Relaxed point defects in BiTaO4 (Pnna)

Each is one defect in a periodic cell, named by the atoms that it adds and removes. Nearby atoms may have rearranged, and its site needn't be the most stable one. Unless it was free, the lattice is the bulk crystal's, which may come from another functional.

One interstitial Li atom (Bi16LiO64Ta16, charge -1), loosely relaxed in r2SCAN:
97
Lattice="11.3192 0 0 5.6596 0 -9.9692 0 11.8009 0" pbc="T T T"
O 7.614 3.53 -9.875
O 16.169 3.526 -9.869
O 13.328 3.616 -9.92
O 12.148 8.208 -9.923
O 10.844 10.62 -9.582
O 9.005 1.122 -9.531
O 14.594 1.159 -9.453
O 16.563 10.638 -9.53
Bi 7.149 11.638 -8.872
Bi 12.727 -0.001 -8.846
Ta 10.542 8.835 -8.78
Li 6.201 2.74 -8.729
Ta 9.221 2.932 -8.708
Ta 16.213 8.796 -8.727
Ta 14.816 3.011 -8.623
Bi 7.03 5.938 -8.599
Bi 12.747 5.904 -8.555
O 5.202 7.052 -8.042
O 9.009 4.731 -7.928
O 10.832 7.062 -7.906
O 14.559 4.729 -7.75
O 7.648 2.248 -7.482
O 13.276 2.267 -7.482
O 6.472 9.462 -7.51
O 9.265 9.514 -7.526
O 12.079 9.53 -7.509
O 14.942 9.569 -7.511
O 4.834 2.284 -7.415
O 10.494 2.31 -7.431
O 6.234 4.562 -7.204
O 13.73 7.161 -7.15
O 7.986 7.031 -7.022
O 11.828 4.792 -6.932
Bi 9.884 5.906 -6.346
Ta 13.375 8.905 -6.289
Ta 12.028 2.93 -6.195
Ta 7.757 8.845 -6.244
Bi 4.287 0.009 -6.135
Bi 9.894 0.013 -6.104
Ta 6.412 2.993 -6.131
Bi 4.02 5.984 -5.981
O 13.691 10.666 -5.453
O 11.774 1.143 -5.401
O 6.143 1.162 -5.376
O 8.03 10.652 -5.436
O 9.369 8.201 -5.11
O 3.714 8.274 -5.111
O 4.839 3.636 -4.988
O 10.469 3.553 -4.998
O 12.188 8.158 -4.987
O 13.3 3.517 -4.902
O 7.689 3.636 -4.903
O 6.556 8.235 -4.903
O 3.323 1.136 -4.574
O 10.863 10.641 -4.603
O 5.225 10.654 -4.581
O 8.963 1.16 -4.528
Bi 12.952 5.864 -4.041
Bi 12.714 11.731 -3.875
Bi 7.107 11.787 -3.856
Ta 4.931 8.877 -3.771
Ta 3.588 2.882 -3.715
Ta 9.232 2.957 -3.686
Ta 10.548 8.832 -3.733
Bi 7.082 5.929 -3.601
O 5.14 7.012 -3.031
O 3.246 4.636 -2.871
O 8.984 4.742 -2.891
O 10.746 7.159 -2.867
O 9.237 9.542 -2.55
O 12.152 9.543 -2.623
O 2.047 2.202 -2.497
O 4.873 2.264 -2.473
O 7.669 2.3 -2.504
O 3.657 9.53 -2.529
O 6.435 9.503 -2.496
O 10.507 2.272 -2.416
O 2.382 7.073 -2.246
O 6.113 4.74 -2.072
O 11.775 4.728 -1.952
O 7.977 7.063 -2.034
Bi 4.18 5.905 -1.441
Bi 9.962 5.929 -1.374
Ta 2.072 8.791 -1.367
Ta 12.076 2.988 -1.343
Ta 7.741 8.869 -1.252
Ta 6.4 2.964 -1.222
Bi 4.251 11.793 -1.147
Bi 9.943 0.069 -1.018
O 2.372 10.634 -0.553
O 6.146 1.163 -0.43
O 8.022 10.662 -0.43
O 0.467 1.229 -0.26
O 3.637 8.185 -0.098
O 9.314 8.235 -0.096
O 0.819 8.252 -0.073
O 4.815 3.565 -0.049

One interstitial Li atom (Bi16LiO64Ta16, atomic moments summing to 0.7 μB), loosely relaxed in r2SCAN:
97
Lattice="11.3192 0 0 5.6596 0 -9.9692 0 11.8009 0" pbc="T T T"
O 7.606 3.549 -9.903
O 16.175 3.548 -9.926
O 13.315 3.614 -9.934
O 12.15 8.202 -9.924
O 10.848 10.628 -9.57
O 8.989 1.134 -9.526
O 14.594 1.161 -9.498
O 16.551 10.642 -9.518
Bi 7.136 11.67 -8.851
Bi 12.727 11.791 -8.858
Li 6.195 2.767 -8.758
Ta 10.543 8.844 -8.757
Ta 9.234 2.942 -8.72
Ta 14.818 2.992 -8.68
Ta 16.209 8.82 -8.72
Bi 7.043 5.931 -8.578
Bi 12.722 5.912 -8.583
O 8.973 4.745 -7.935
O 5.171 7.059 -7.93
O 10.833 7.063 -7.91
O 14.586 4.753 -7.847
O 4.842 2.31 -7.458
O 7.619 2.301 -7.509
O 13.295 2.287 -7.494
O 6.468 9.479 -7.499
O 9.271 9.51 -7.501
O 12.094 9.522 -7.506
O 14.941 9.548 -7.495
O 10.478 2.314 -7.427
O 6.152 4.649 -7.119
O 13.694 7.115 -7.11
O 11.805 4.764 -6.994
O 7.997 7.041 -7.022
Bi 9.892 5.9 -6.361
Ta 13.376 8.881 -6.27
Ta 12.047 2.946 -6.205
Bi 4.132 5.961 -6.208
Ta 7.745 8.849 -6.233
Bi 9.903 0.014 -6.103
Ta 6.413 2.981 -6.13
Bi 4.274 11.798 -6.123
O 11.784 1.144 -5.415
O 6.142 1.161 -5.389
O 8.029 10.648 -5.421
O 13.7 10.652 -5.443
O 3.701 8.232 -5.095
O 9.348 8.196 -5.077
O 4.849 3.616 -4.996
O 10.49 3.571 -4.995
O 12.176 8.188 -4.965
O 13.309 3.549 -4.914
O 7.702 3.632 -4.924
O 6.529 8.213 -4.916
O 3.315 1.147 -4.581
O 5.212 10.649 -4.565
O 10.863 10.637 -4.587
O 8.963 1.16 -4.538
Bi 12.731 11.75 -3.885
Bi 7.093 11.779 -3.853
Bi 12.844 5.887 -3.834
Ta 4.91 8.857 -3.765
Ta 3.59 2.909 -3.732
Ta 9.243 2.954 -3.704
Ta 10.556 8.842 -3.745
Bi 7.076 5.931 -3.594
O 5.165 7.034 -2.973
O 3.271 4.67 -2.888
O 8.981 4.737 -2.898
O 10.834 7.092 -2.937
O 12.135 9.524 -2.564
O 2.05 2.203 -2.51
O 4.86 2.271 -2.474
O 7.672 2.305 -2.517
O 3.639 9.497 -2.511
O 6.455 9.498 -2.507
O 9.273 9.5 -2.512
O 10.513 2.259 -2.433
O 6.117 4.739 -2.068
O 11.814 4.721 -2.072
O 2.353 7.047 -2.15
O 8.014 7.052 -2.035
Ta 12.082 2.969 -1.363
Bi 4.211 5.898 -1.407
Bi 9.956 5.941 -1.399
Ta 2.065 8.808 -1.312
Ta 6.401 2.952 -1.246
Ta 7.734 8.864 -1.248
Bi 4.249 0.001 -1.134
Bi 9.945 0.044 -1.048
O 2.369 10.631 -0.507
O 6.137 1.158 -0.437
O 8.034 10.65 -0.433
O 0.471 1.225 -0.283
O 3.643 8.188 -0.076
O 9.321 8.21 -0.068
O 4.814 3.579 -0.05
O 0.82 8.217 -0.006

One interstitial Li atom (Bi32LiO128Ta32, charge +1), loosely relaxed in r2SCAN:
193
Lattice="11.3192 0 9.9692 -11.3192 0 9.9692 0 -11.8009 9.9692" pbc="T T T"
Bi -1.425 -0.027 3.868
O -3.296 -1.15 4.542
O 2.361 -1.152 4.552
O -2.01 -3.595 4.951
O 0.822 -3.599 5.012
O -0.465 -1.151 5.417
Bi -4.245 0.001 6.096
Bi 1.429 -0.019 6.113
Ta -0.758 -2.951 6.226
Bi 1.429 -5.887 6.345
O -0.462 -4.743 7.041
O -4.83 -2.293 7.442
O 0.827 -2.292 7.436
O -2.003 -2.3 7.509
O 3.657 -2.303 7.509
O 0.472 -7.068 7.877
O -3.291 -4.746 7.914
O 2.362 -4.746 7.906
Ta 0.742 -8.879 8.606
Bi -1.417 -5.89 8.583
Ta -3.585 -2.942 8.722
Ta 2.081 -2.943 8.709
Bi 4.252 -0.004 8.85
Bi 9.902 -0.018 8.856
O 0.472 -10.631 9.549
O -8.954 -1.154 9.535
O -3.29 -1.154 9.536
O 2.366 -1.154 9.528
O 8.023 -1.168 9.534
O -7.666 -3.591 9.942
O -2.004 -3.604 9.936
O 3.635 -3.616 9.948
O -0.802 -8.246 9.965
O 1.937 -8.241 10.008
O -4.837 -3.593 9.998
O 0.828 -3.592 9.995
O 6.473 -3.607 9.991
O 5.188 -1.168 10.393
O -6.124 -1.147 10.401
O -0.465 -1.149 10.393
Bi -9.903 -0.033 11.084
Bi 7.061 -0.031 11.077
Ta -2.151 -8.871 11.206
Ta 3.583 -8.842 11.211
Ta 4.898 -2.962 11.215
Ta -6.416 -2.937 11.214
Ta -0.758 -2.931 11.206
Li 0.545 -8.617 11.272
Bi -4.244 -5.875 11.34
Bi 7.082 -5.896 11.34
Bi 1.463 -5.781 11.318
O -2.374 -7.056 12.008
O 3.321 -7.039 11.998
O -6.12 -4.732 12.028
O -0.441 -4.74 12.002
O 5.197 -4.745 12.032
O -3.645 -9.519 12.436
O -0.792 -9.46 12.438
O 1.95 -9.449 12.418
O -10.498 -2.294 12.426
O -4.831 -2.296 12.427
O 0.826 -2.303 12.427
O 6.482 -2.299 12.421
O 4.824 -9.487 12.493
O -7.669 -2.287 12.493
O -2.002 -2.297 12.492
O 3.652 -2.305 12.492
O 9.313 -2.291 12.493
O 0.478 -7.123 12.758
O -5.181 -7.053 12.88
O 6.139 -7.06 12.887
O -8.954 -4.739 12.889
O -3.278 -4.743 12.889
O 2.367 -4.743 12.928
O 8.026 -4.742 12.89
Bi -1.391 -5.917 13.527
Bi -7.068 -5.891 13.566
Bi 4.26 -5.919 13.574
Ta 6.418 -8.854 13.695
Ta -4.905 -8.836 13.711
Ta -3.581 -2.95 13.705
Ta 7.73 -2.955 13.701
Ta -9.246 -2.948 13.702
Ta 2.075 -2.933 13.718
Bi 4.243 -11.797 13.837
Ta 0.753 -8.836 13.828
O -5.187 -10.631 14.526
O 0.476 -10.633 14.543
O 6.132 -10.644 14.512
O -3.292 -1.158 14.517
O 2.373 -1.144 14.51
O -6.463 -8.178 14.908
O -0.816 -8.175 14.914
O 4.85 -8.198 14.923
O -7.67 -3.598 14.918
O -2.01 -3.6 14.927
O 3.65 -3.592 14.931
O -3.64 -8.193 14.975
O 7.674 -8.197 14.974
O 2.036 -8.139 14.996
O -4.84 -3.602 14.977
O 0.825 -3.587 14.993
O 6.482 -3.594 14.982
O -2.353 -10.637 15.374
O 3.289 -10.621 15.371
O -6.131 -1.151 15.385
O -0.465 -1.15 15.387
O 5.198 -1.149 15.387
Bi -4.24 -0.005 16.06
Bi 1.423 -0.007 16.056
Ta -2.089 -8.857 16.217
Ta -7.706 -8.849 16.176
Ta 3.612 -8.845 16.216
Ta 9.229 -8.839 16.165
Ta -6.412 -2.951 16.19
Ta -0.761 -2.947 16.199
Ta 4.902 -2.944 16.203
Bi -4.234 -5.894 16.319
Bi 1.43 -5.868 16.344
Bi 7.076 -5.89 16.329
O -8.02 -7.068 17.011
O -2.348 -7.053 17.003
O 3.317 -7.055 17.028
O 8.966 -7.057 17.007
O -6.126 -4.748 16.998
O -0.458 -4.734 17.022
O 5.202 -4.737 17.017
O -9.275 -9.536 17.394
O -3.633 -9.492 17.414
O 2.019 -9.49 17.402
O 7.68 -9.501 17.408
O 10.505 -9.514 17.45
O -4.837 -2.301 17.405
O 0.825 -2.292 17.415
O -6.458 -9.502 17.451
O -0.804 -9.492 17.457
O 4.858 -9.519 17.47
O -2.007 -2.292 17.482
O 3.654 -2.291 17.481
O -5.18 -7.055 17.869
O 6.136 -7.064 17.866
O 0.48 -7.048 17.876
O -3.292 -4.745 17.871
O 2.378 -4.741 17.895
Bi -7.065 -5.903 18.549
Bi -1.408 -5.901 18.558
Bi 4.266 -5.898 18.57
Ta 6.416 -8.861 18.675
Ta -4.901 -8.844 18.691
Ta 0.771 -8.841 18.688
Ta -3.592 -2.958 18.684
Ta 2.073 -2.946 18.692
Bi -7.074 -11.787 18.829
Bi -1.411 -11.795 18.816
O 6.136 -10.65 19.499
O -5.183 -10.638 19.5
O 0.479 -10.641 19.49
O -6.503 -8.209 19.88
O -0.817 -8.202 19.893
O 4.846 -8.205 19.893
O -2.014 -3.607 19.908
O -3.654 -8.196 19.969
O 2.018 -8.198 19.966
O 7.669 -8.192 19.954
O 0.82 -3.596 19.97
O 8.943 -10.662 20.365
O -8.018 -10.647 20.39
O -2.355 -10.64 20.362
O 3.309 -10.643 20.366
O -0.466 -1.16 20.37
Bi -4.239 -11.797 21.05
Bi 1.427 -11.788 21.043
Ta -2.063 -8.849 21.178
Ta 3.599 -8.848 21.178
Ta -0.762 -2.96 21.183
Bi 1.424 -5.9 21.311
O -2.352 -7.054 21.989
O 3.31 -7.051 21.987
O -0.464 -4.744 21.997
O -3.648 -9.5 22.391
O 2.02 -9.499 22.391
O -0.812 -9.498 22.454
O 4.85 -9.497 22.458
O 0.479 -7.055 22.861
Bi -1.407 -5.905 23.54
Ta 0.77 -8.851 23.668
Bi -1.406 -11.8 23.803
Bi 4.266 -11.794 23.797
O 0.475 -10.642 24.484
O -0.816 -8.2 24.88
O 2.016 -8.201 24.953
O -2.361 -10.639 25.34
O 3.31 -10.633 25.328
